Relaxed structures: Ta3NiS6

One point defect at a time was put into Ta3NiS6: Ni-on-S antisite; Ta vacancy (site 1 of 2). The perfect cell has 40 atoms. Its lattice was held, and the atoms relaxed.

Ta3NiS6 (P6322), spin-polarized, relaxed in r2SCAN:
{"group": "P6_322", "cell": {"a": 5.77, "c": 12.012}, "sites": [["Ni", "2c", "1/3", "2/3", 0.25], ["S", "12i", 0.0005, 0.3329, 0.1297], ["Ta", "2a", 0, 0, 0], ["Ta", "4f", "1/3", "2/3", 0.5027]]}

A neutral Ni-on-S antisite in Ta3NiS6 (P6322), 40-atom cell, spin-polarized, relaxed in r2SCAN:
40
Lattice="5.7702 0 0 -2.8851 4.9971 0 0 0 24.0242" pbc="T T T"
Ta 2.857 4.997 0.03
Ta 2.857 1.668 0.065
S 4.785 1.668 1.589
S 1.889 3.338 1.593
S -0.996 4.994 1.59
Ni -0.055 3.333 3.06
S 3.775 0.013 4.526
S 0.879 1.67 4.532
S 3.775 3.331 4.526
Ta 2.792 1.672 6.066
Ta -0.071 3.348 6.113
Ta 2.814 4.992 6.08
S 3.792 0.02 7.646
S 3.784 3.328 7.645
S 0.829 1.667 7.676
Ni 2.84 1.672 9.012
Ni -0.768 1.644 10.161
S 1.978 3.356 10.397
S -0.919 4.982 10.396
Ta 2.992 1.673 11.931
Ta 0.066 3.322 11.927
Ta 0.078 0.001 11.975
S 2.014 0.015 13.506
S -0.886 1.671 13.487
S 2.001 3.315 13.508
Ni 0.05 3.316 14.97
S 0.982 1.659 16.434
S -1.893 3.331 16.431
S 0.994 4.987 16.433
Ta 2.911 1.661 17.958
Ta 0.025 3.328 18.027
Ta -2.86 4.99 17.993
S 3.871 0.001 19.556
S 0.987 1.657 19.552
S -1.907 3.326 19.555
Ni 2.883 1.664 21.025
S 1.896 0.007 22.493
S 4.781 1.662 22.496
S 1.905 3.331 22.493
Ta -0.027 3.335 24.02

A neutral Ni-on-S antisite in Ta3NiS6 (P6322), 40-atom cell, spin-polarized, relaxed in PBEsol:
40
Lattice="5.7031 0 0 -2.8515 4.939 0 0 0 23.3644" pbc="T T T"
Ta -0.034 3.295 0.001
Ta 2.817 4.937 0.026
Ta 2.817 1.648 0.052
S 1.854 0.008 1.591
S 4.713 1.637 1.59
S 1.871 3.297 1.595
Ni -0.067 3.293 2.978
S 3.716 0.022 4.357
S 0.86 1.637 4.356
S 3.699 3.291 4.356
Ta 2.741 1.652 5.9
Ta -0.089 3.301 5.938
Ta 2.76 4.937 5.916
S 3.735 0.004 7.491
S 0.776 1.646 7.529
S 3.732 3.296 7.488
Ni 2.766 1.652 8.719
Ni -0.764 1.625 9.897
S 1.972 3.319 10.073
S -0.879 4.927 10.074
Ta 0.109 0.016 11.647
Ta 2.981 1.657 11.624
Ta 0.086 3.258 11.598
S 2.02 0.016 13.177
S -0.852 1.639 13.192
S 2.012 3.287 13.174
Ni 0.072 3.297 14.558
S 3.849 0.003 15.927
S 0.991 1.631 15.928
S -1.876 3.293 15.924
Ta 2.885 1.644 17.465
Ta 0.031 3.29 17.516
Ta -2.819 4.933 17.491
S 0.969 1.64 19.055
S -1.871 3.299 19.061
S 0.985 4.929 19.059
Ni 2.851 1.643 20.441
S 4.732 1.643 21.828
S 1.869 3.302 21.823
S -0.988 4.934 21.824

A neutral Ta vacancy (site 1 of 2) in Ta3NiS6 (P6322), 40-atom cell, spin-polarized, relaxed in r2SCAN:
{"group": "P321", "cell": {"a": 5.77, "c": 24.024}, "sites": [["Ni", "2d", "1/3", "2/3", 0.1235], ["Ni", "2d", "1/3", "2/3", 0.6252], ["S", "6g", 0.0002, 0.6687, 0.1845], ["S", "6g", 0.0005, 0.667, 0.6857], ["S", "6g", 0.0007, 0.333, 0.5648], ["S", "6g", 0.0051, 0.3413, 0.0635], ["Ta", "1b", 0, 0, 0.5], ["Ta", "2c", 0, 0, 0.2496], ["Ta", "2d", "1/3", "2/3", 0.0047], ["Ta", "2d", "1/3", "2/3", 0.2505], ["Ta", "2d", "1/3", "2/3", 0.4986], ["Ta", "2d", "1/3", "2/3", 0.7521]]}

A neutral Ta vacancy (site 1 of 2) in Ta3NiS6 (P6322), 40-atom cell, spin-polarized, relaxed in PBEsol:
{"group": "P321", "cell": {"a": 5.703, "c": 23.364}, "sites": [["Ni", "2d", "1/3", "2/3", 0.123], ["Ni", "2d", "1/3", "2/3", 0.6262], ["S", "6g", 0.0012, 0.3325, 0.433], ["S", "6g", 0.0015, 0.6684, 0.3144], ["S", "6g", 0.0028, 0.6704, 0.8198], ["S", "6g", 0.0102, 0.3338, 0.0644], ["Ta", "1b", 0, 0, 0.5], ["Ta", "2c", 0, 0, 0.2472], ["Ta", "2d", "1/3", "2/3", 0.0015], ["Ta", "2d", "1/3", "2/3", 0.2482], ["Ta", "2d", "1/3", "2/3", 0.4989], ["Ta", "2d", "1/3", "2/3", 0.7538]]}
